Relaxed structures from a DFT study of the hcp Ru(0001) / about 7 Å of melt-quenched RuO2 / hcp Ru(0001) junction

They can include metastable forms and reference structures, such as a clean host or a free molecule. Learned potentials proposed many of the starting structures, and made any amorphous part.

One of the parted halves (O25Ru74, net moment 0.3 μB), relaxed in r2SCAN with the first 24 atoms held:
99
Lattice="9.3681 0 0 -4.6841 8.1131 0 0 0 39" pbc="T T F"
Ru 2.485 0.397 30.045
Ru 7.169 0.397 30.045
Ru 0.143 1.75 30.045
Ru 4.827 1.75 30.045
Ru 2.485 3.102 30.045
Ru 7.169 3.102 30.045
Ru 0.143 4.454 30.045
Ru 4.827 4.454 30.045
Ru -2.199 5.806 30.045
Ru 2.485 5.806 30.045
Ru 0.143 7.158 30.045
Ru 4.827 7.158 30.045
Ru 4.047 0.397 32.176
Ru 8.731 0.397 32.176
Ru 1.705 1.75 32.176
Ru 6.389 1.75 32.176
Ru -0.637 3.102 32.176
Ru 4.047 3.102 32.176
Ru 1.705 4.454 32.176
Ru 6.389 4.454 32.176
Ru -0.637 5.806 32.176
Ru 4.047 5.806 32.176
Ru -2.98 7.158 32.176
Ru 1.705 7.158 32.176
O 1 6.837 17.043
O 7.115 2.352 17.082
O 8.516 0.215 17.261
O 0.735 3.651 17.254
O -1.611 5.153 17.262
Ru 6.571 0.477 17.48
O 3.283 5.509 17.481
Ru -0.331 2.128 17.73
Ru -0.786 6.663 17.879
Ru 1.43 5.185 17.974
Ru 4.649 6.546 18.129
O 4.305 0.449 18.447
Ru 7.105 3.788 18.471
O -2.624 7.177 18.657
O 0.954 1.613 18.949
O 5.45 4.974 19
O 6.543 0.055 19.241
Ru 2.629 1.01 19.257
O -1.031 4.555 19.682
O 4.097 7.297 19.659
O 1.764 4.853 19.76
O 3.329 2.636 19.875
O 6.567 2.557 19.864
Ru 0.329 7.635 20.097
Ru -2.489 5.673 20.222
Ru 2.825 3.723 21.338
O -1.033 6.553 21.365
Ru 7.438 2.65 21.45
Ru 0.743 5.109 21.468
Ru 3.777 7.156 21.484
O 3.931 5.224 21.643
O 1.705 6.971 21.571
O -3.479 7.088 21.559
Ru 2.671 0.3 21.656
O 8.419 0.97 21.69
O 6.592 4.426 21.685
O 1.802 2.034 21.791
O -0.264 3.446 21.843
O 4.766 1.741 22.458
Ru 8.664 0.536 23.64
Ru 4.05 5.716 23.628
Ru -0.654 5.929 23.602
Ru -3.023 7.094 23.644
Ru 1.67 1.777 23.724
Ru 6.38 1.771 23.659
Ru 3.985 3.149 23.681
Ru 1.732 4.457 23.709
Ru 6.415 4.5 23.67
Ru 1.712 7.145 23.66
Ru 4.091 0.378 23.752
Ru -0.573 3.131 23.765
Ru 7.172 0.406 25.732
Ru -2.205 5.81 25.745
Ru 2.505 5.806 25.738
Ru 4.827 7.169 25.745
Ru 2.499 0.376 25.782
Ru 0.15 1.742 25.8
Ru 4.822 1.752 25.841
Ru 2.495 3.09 25.798
Ru 7.151 3.107 25.767
Ru 4.836 4.439 25.768
Ru 0.133 4.484 25.805
Ru 0.158 7.14 25.755
Ru 4.049 0.388 27.927
Ru 8.724 0.392 27.911
Ru 1.706 1.743 27.945
Ru 6.398 1.748 27.91
Ru -0.64 3.099 27.916
Ru 4.051 3.116 27.934
Ru 1.708 4.459 27.906
Ru 6.396 4.462 27.939
Ru -0.64 5.818 27.913
Ru 4.053 5.81 27.892
Ru -2.982 7.152 27.904
Ru 1.714 7.16 27.915
